Relaxed surfaces of SnZn3Cu4 (Im-3m)

Miller indices refer to the conventional cell with roughly a = 6.0 Å. A slab's termination, or an adsorbate's site, needn't be the most stable one. Unless it was free, the lattice is the bulk crystal's, which may come from another functional.

A (110) slab (12 Cu, 3 Sn and 9 Zn atoms), relaxed in r2SCAN with the first 8 atoms held:
24
Lattice="5.2149 0 0 -1.7383 4.9167 0 0 0 24.9249" pbc="T T F"
Zn 0 0 11.398
Cu 2.607 0 11.398
Cu -0.869 2.458 11.398
Sn 1.738 2.458 11.398
Cu 0.869 1.229 13.527
Zn 3.477 1.229 13.527
Zn 0 3.687 13.527
Cu 2.607 3.687 13.527
Sn 0 0 6.678
Cu 2.607 0 7.343
Cu -0.869 2.458 7.343
Zn 1.738 2.458 7.357
Cu 0.761 1.076 9.224
Cu 2.716 3.84 9.224
Zn 3.433 1.26 9.314
Zn 0.043 3.657 9.314
Cu 2.607 0 15.57
Cu -0.869 2.458 15.57
Zn 1.738 2.458 15.577
Sn 0 0 15.854
Cu 1.008 1.426 17.794
Cu 2.468 3.491 17.794
Zn 3.506 1.209 17.884
Zn -0.029 3.708 17.884

A (211) slab (20 Cu, 5 Sn and 15 Zn atoms), relaxed in r2SCAN with the first 12 atoms held:
40
Lattice="5.2149 0 0 0 8.5159 0 0 0 26.5717" pbc="T T F"
Cu 0.869 2.129 12.057
Zn 3.477 2.129 12.057
Cu 0.869 6.387 12.057
Zn 3.477 6.387 12.057
Sn 1.738 0 13.286
Cu 4.346 0 13.286
Zn 1.738 4.258 13.286
Cu 4.346 4.258 13.286
Zn 0 2.129 14.515
Cu 2.607 2.129 14.515
Zn 0 6.387 14.515
Cu 2.607 6.387 14.515
Cu 2.707 2.315 7.649
Zn 0.149 2.373 7.573
Sn 3.755 8.451 7.846
Zn 3.835 4.447 8.085
Cu 1.345 4.362 8.378
Cu 1.169 0.122 8.568
Cu 5.089 6.462 8.958
Zn 2.384 6.4 9.379
Cu 4.309 1.901 9.79
Zn 1.762 2.173 9.822
Sn 5.141 4.345 10.647
Cu 2.685 8.514 10.715
Zn 0.004 8.353 10.788
Cu 2.545 4.3 10.931
Cu 0.932 4.3 15.641
Zn 3.473 8.353 15.783
Sn 3.551 4.345 15.924
Cu 0.792 8.514 15.857
Zn 1.715 2.173 16.749
Cu 4.383 1.901 16.782
Zn 1.093 6.4 17.193
Cu 3.602 6.462 17.613
Cu 2.307 0.122 18.003
Cu 2.132 4.362 18.194
Zn 4.856 4.447 18.487
Sn 4.936 8.451 18.726
Cu 0.769 2.315 18.923
Zn 3.327 2.373 18.999

A (321) slab (28 Cu, 7 Sn and 21 Zn atoms), relaxed in r2SCAN with the first 20 atoms held:
56
Lattice="5.2149 0 0 -1.7383 13.0083 0 0 0 25.5455" pbc="T T F"
Zn 1.738 5.11 11.163
Cu 4.346 5.11 11.163
Cu 0.869 11.615 11.163
Zn 3.477 11.615 11.163
Sn 0 2.787 11.968
Cu 2.607 2.787 11.968
Cu -0.869 9.292 11.968
Zn 1.738 9.292 11.968
Cu 0.869 0.465 12.773
Zn 3.477 0.465 12.773
Zn 0 6.969 12.773
Cu 2.607 6.969 12.773
Cu 0.869 4.646 13.577
Zn 3.477 4.646 13.577
Sn 0 11.15 13.577
Cu 2.607 11.15 13.577
Zn 1.738 2.323 14.382
Cu 4.346 2.323 14.382
Cu 0.869 8.827 14.382
Zn 3.477 8.827 14.382
Zn 3.527 9.647 7.471
Cu 0.912 9.667 7.562
Zn 1.987 7.451 7.721
Sn 2.071 12.038 7.837
Cu -0.491 7.593 7.96
Zn 0.183 1.318 8.34
Cu 2.699 1.287 8.408
Zn 0.331 5.396 8.747
Cu -0.521 12.015 8.697
Cu 2.882 5.365 8.84
Zn 4 3.243 9.245
Cu 1.471 3.25 9.424
Zn -0.155 9.776 9.692
Cu 2.351 9.987 9.704
Sn 3.426 7.495 10.24
Cu 4.106 0.739 10.431
Cu 0.824 7.472 10.441
Zn 1.596 0.83 10.489
Cu 2.739 0.141 15.144
Cu -0.719 6.569 15.07
Zn -1.698 12.977 15.118
Sn 1.875 6.497 15.199
Zn 1.827 10.681 15.859
Cu -0.844 10.471 16.041
Zn -0.346 4.14 16.106
Cu 2.196 4.052 16.26
Cu 0.735 1.834 16.592
Cu 2.416 8.46 16.937
Zn -0.199 8.264 17.111
Sn 3.351 1.919 17.275
Zn -0.084 12.514 17.347
Cu 0.791 6 17.405
Zn 3.483 6.054 17.427
Cu 2.558 12.478 17.355
Cu 0.939 10.323 18.052
Sn 3.539 10.311 18.693

A (411) slab (32 Cu, 8 Sn and 24 Zn atoms), relaxed in r2SCAN with the first 20 atoms held:
64
Lattice="8.5159 0 0 -4.258 9.0325 0 0 0 25.6345" pbc="T T F"
Zn 2.129 4.014 11.398
Zn 6.387 4.014 11.398
Cu 0 8.531 11.398
Cu 4.258 8.531 11.398
Cu 2.129 1.505 12.108
Cu 6.387 1.505 12.108
Sn 0 6.022 12.108
Zn 4.258 6.022 12.108
Cu 0 3.513 12.817
Cu 4.258 3.513 12.817
Zn -2.129 8.029 12.817
Zn 2.129 8.029 12.817
Sn 0 1.004 13.527
Zn 4.258 1.004 13.527
Cu -2.129 5.52 13.527
Cu 2.129 5.52 13.527
Zn 2.129 3.011 14.237
Zn 6.387 3.011 14.237
Cu 0 7.527 14.237
Cu 4.258 7.527 14.237
Sn 4.257 5.785 7.186
Sn -0.006 2.959 7.607
Zn 2.998 0.883 7.81
Zn 5.532 0.881 7.809
Zn 0 5.9 7.943
Cu 4.264 3.156 8.137
Cu -2.128 7.234 8.198
Cu 2.131 7.235 8.198
Zn -2.176 4.799 8.662
Zn 2.176 4.799 8.655
Cu 0.002 8.097 8.981
Cu 1.97 2.485 9.356
Cu 6.549 2.482 9.359
Cu 4.26 7.174 9.447
Zn -2.281 8.974 10
Zn 2.284 8.972 9.997
Cu 0.001 4.244 10.058
Cu 4.254 4.702 10.09
Zn 0.003 1.798 10.595
Sn 4.262 1.947 10.552
Cu -2.201 6.522 10.697
Cu 2.201 6.525 10.692
Zn -0.074 5.054 14.897
Cu 2.363 0.478 14.984
Cu 6.127 0.509 15.027
Sn 4.278 5.03 14.994
Zn 2.113 7.086 15.562
Cu 4.257 2.345 15.65
Cu -0.019 2.704 15.677
Zn -2.047 7.034 15.658
Zn -0.031 0.084 16.069
Cu 1.936 4.446 16.212
Cu -2.009 4.592 16.495
Cu 0.055 6.473 16.911
Zn 2.179 2.143 17.079
Zn 6.349 2.141 17.075
Cu 4.411 6.809 17.075
Sn 4.319 0.169 17.35
Cu -2.432 8.705 17.482
Zn 4.208 4.152 17.592
Cu 2.534 8.549 17.634
Cu 0.007 1.444 18.017
Zn 2.323 6.046 18.042
Sn 0.056 4.07 18.215
